Relaxed surfaces of HgIn6Te4 (P-1)

Miller indices refer to the conventional cell with roughly a = 6.4 Å, b = 6.5 Å, c = 8.9 Å, alpha = 92.2°, beta = 106.0°, gamma = 97.0°. A slab's termination, or an adsorbate's site, needn't be the most stable one. Unless it was free, the lattice is the bulk crystal's, which may come from another functional.

A (001) slab (4 Hg, 24 In and 16 Te atoms), relaxed in r2SCAN+rVV10 with the first 22 atoms held:
44
Lattice="8.5063 0 0 -0.0196 9.4444 0 0 0 31.0051" pbc="T T F"
In 0.019 2.194 12.802
In 4.262 6.916 12.802
In 4.213 2.238 12.858
In 8.456 6.961 12.858
Te 6.342 4.543 13.12
Te 2.131 4.572 13.053
Te 2.079 9.265 13.12
Te 6.375 9.294 13.053
In 4.21 4.681 15.503
In 8.454 9.403 15.503
Hg 8.492 2.939 15.619
Hg 4.229 7.662 15.619
In 4.268 1.198 15.736
In 0.005 5.92 15.736
Te 2.136 1.336 18.119
Te 6.379 6.058 18.119
Te 6.347 1.307 18.186
Te 2.084 6.029 18.186
In 4.266 3.641 18.381
In 8.459 3.685 18.437
In 0.003 8.363 18.381
In 4.196 8.407 18.437
Hg 3.316 9.354 7.146
Hg 6.158 4.632 7.152
In 6.107 7.696 7.45
In 6.258 1.572 7.485
In 2.161 2.939 7.692
Te 8.417 2.183 9.713
Te 4.281 2.175 9.833
Te 8.396 6.844 9.809
Te 4.245 6.868 9.809
In 2.087 4.81 10.025
In 2.016 9.19 10.01
In 6.398 9.263 10.132
In 6.329 4.564 10.164
In 6.395 6.129 21.048
In 2.087 6.072 21.134
In 6.353 0.973 21.184
In 2.175 1.35 21.243
Te -0.006 3.914 21.433
Te 4.24 3.946 21.37
Te -0.004 8.316 21.382
Te 4.231 8.27 21.439
In 6.329 2.948 23.431

A (001) slab (2 Hg, 12 In and 8 Te atoms), relaxed in r2SCAN+rVV10 with the first 7 atoms held:
22
Lattice="6.3487 0 0 0.6632 6.3271 0 0 0 28.6228" pbc="T T F"
In 5.367 4.875 12.802
In 1.868 1.637 12.858
Te 5.079 1.681 13.12
Te 2.187 4.857 13.053
In 0.053 0.003 15.503
Hg 4.835 4.352 15.619
In 2.605 2.374 15.736
Hg 4.329 2.438 7.15
In 1.054 3.537 7.494
In 3.549 5.865 7.518
Te 1.919 1.634 9.815
Te 5.426 4.805 9.754
In 5.108 1.616 10.071
In 2.193 4.825 10.132
Te 3.95 0.734 18.07
Te 1.131 3.862 18.111
In 0.823 0.747 18.415
In 4.296 3.883 18.472
In 3.964 0.759 21.094
In 1.155 3.871 21.116
Te 0.801 0.723 21.378
Te 4.326 3.906 21.422

A (011) slab (3 Hg, 18 In and 12 Te atoms), relaxed in r2SCAN+rVV10 with the first 16 atoms held:
33
Lattice="6.3618 0 0 1.4235 11.0738 0 0 0 28.7759" pbc="T T F"
In 7.238 6.905 11.921
In 4.463 10.75 11.859
Te 7.669 10.541 12.104
Te 5.926 3.997 12.318
In 2.691 3.838 12.433
Hg 5.038 8.317 13.358
In 5.962 1.724 14.282
Te 2.727 1.564 14.397
Te 2.407 6.094 14.611
In 2.838 9.73 14.794
In 5.613 5.884 14.856
In 2.378 3.835 16.61
In 6.576 11.063 16.672
Te 5.584 3.626 16.855
Te 5.264 8.156 17.069
In 2.029 7.996 17.184
Te 1.73 10.299 7.302
In 0.999 2.214 7.513
In 4.92 10.351 7.774
Hg 7.018 5.139 9.019
Te 3.161 1.697 9.742
In 1.743 8.675 9.671
In 3.766 5.101 9.829
Te 4.725 8.178 9.867
In 6.135 1.818 10.189
Hg 2.842 1.577 18.349
Te 2.224 5.839 19.14
Te 1.823 10.389 19.217
In 5.217 6.06 19.447
In 5.121 10.079 19.48
In 6.723 3.333 19.693
In 1.914 8.118 21.192
Te 5.082 8.155 21.626

A (-111) slab (3 Hg, 18 In and 12 Te atoms), relaxed in r2SCAN+rVV10 with the first 11 atoms held:
33
Lattice="8.5063 0 0 2.1385 9.171 0 0 0 26.7117" pbc="T T F"
Hg 4.263 1.973 11.461
In 2.175 8.341 11.977
In 6.369 8.272 11.96
In 8.545 2.594 13.092
Te 6.376 5.546 13.25
Te 2.165 5.595 13.196
Te 2.118 0.323 14.016
Te 6.413 0.372 13.962
In 4.244 3.324 14.12
In 4.246 6.747 15.234
In 8.559 6.816 15.251
Hg 8.311 0.362 7.394
In 2.096 6.444 7.723
In 6.451 6.47 7.707
In 4.243 1.106 8.615
Te 2.149 3.561 9.003
Te 6.381 3.569 9.012
Te 4.274 7.516 9.739
Te 8.515 7.513 9.814
In 8.528 1.694 10.059
In 4.267 4.807 10.889
In 8.518 4.846 10.984
Hg 8.55 3.975 15.63
In 4.278 1.053 16.246
In 8.532 1.116 16.324
In 4.283 4.229 17.175
Te 6.404 7.535 17.407
Te 2.149 7.545 17.454
Te 2.137 2.338 18.196
Te 6.424 2.314 18.187
In 8.556 4.781 18.493
In 4.318 8.638 19.493
In 8.49 8.593 19.49

A (10-2) slab (3 Hg, 18 In and 12 Te atoms), relaxed in r2SCAN+rVV10 with the first 15 atoms held:
33
Lattice="6.3487 0 0 -2.0832 13.3875 0 0 0 27.6136" pbc="T T F"
Te -1.176 8.971 11.928
Hg 0 0 12.248
In 1.962 8.841 12.161
In 2.304 4.546 12.335
Te 5.441 4.417 12.567
In 4.119 1.621 13.388
Te 1.617 11.395 13.943
In -1.551 11.225 14.128
In 5.153 7.115 14.306
Te 1.985 6.945 14.491
In 1.567 3.331 15.046
Te 0.244 0.535 15.867
In 3.382 0.406 16.099
Hg -0.663 4.952 16.186
In 1.64 9.499 16.273
In 1.282 6.005 7.01
Te -0.478 3.675 8.005
In 2.936 3.746 8.143
Hg -0.075 8.863 8.546
In 3.081 9.428 9.431
Te 2.434 6.382 9.917
In -0.807 6.151 10.034
Te 2.778 1.905 10.465
In 5.966 2.275 10.516
In 0.254 11.775 11.111
Te -1.437 9.437 16.399
In 3.381 6.763 17.289
Te 3.11 3.119 17.757
In 0.063 2.738 18.004
Te 1.309 11.917 18.383
In -1.878 12.232 18.417
In 3.262 1.081 20.003
Te 0.075 1.176 20.424
